Relaxed crystal structures

BiNiO3 (R3c), relaxed in r2SCAN+U:
{"group": "R3c", "cell": {"a": 5.481, "c": 13.37}, "sites": [["Bi", "6a", 0, 0, 0], ["Ni", "6a", 0, 0, 0.2246], ["O", "18b", 0.1087, 0.3511, 0.2976]]}

LaYNi2O6 (R3), relaxed in r2SCAN+U:
{"group": "R3", "cell": {"a": 5.445, "c": 12.88}, "sites": [["La", "3a", 0, 0, 0.249], ["Y", "3a", 0, 0, 0.7594], ["Ni", "3a", 0, 0, -0.0018], ["Ni", "3a", 0, 0, 0.4976], ["O", "9b", 0.0773, 0.3241, 0.08], ["O", "9b", 0.3173, 0.2211, 0.9117]]}

La2NiCoO6 (P-1), relaxed in r2SCAN+U:
{"group": "P-1", "cell": {"a": 5.419, "b": 5.439, "c": 5.499, "alpha": 60.76, "beta": 60.71, "gamma": 61.34}, "sites": [["La", "2i", 0.2468, 0.2495, 0.2536], ["Ni", "1a", 0, 0, 0], ["Co", "1h", 0.5, 0.5, 0.5], ["O", "2i", 0.2148, 0.3065, 0.7181], ["O", "2i", 0.2204, 0.8083, 0.6962], ["O", "2i", 0.3176, 0.7435, 0.1778]]}
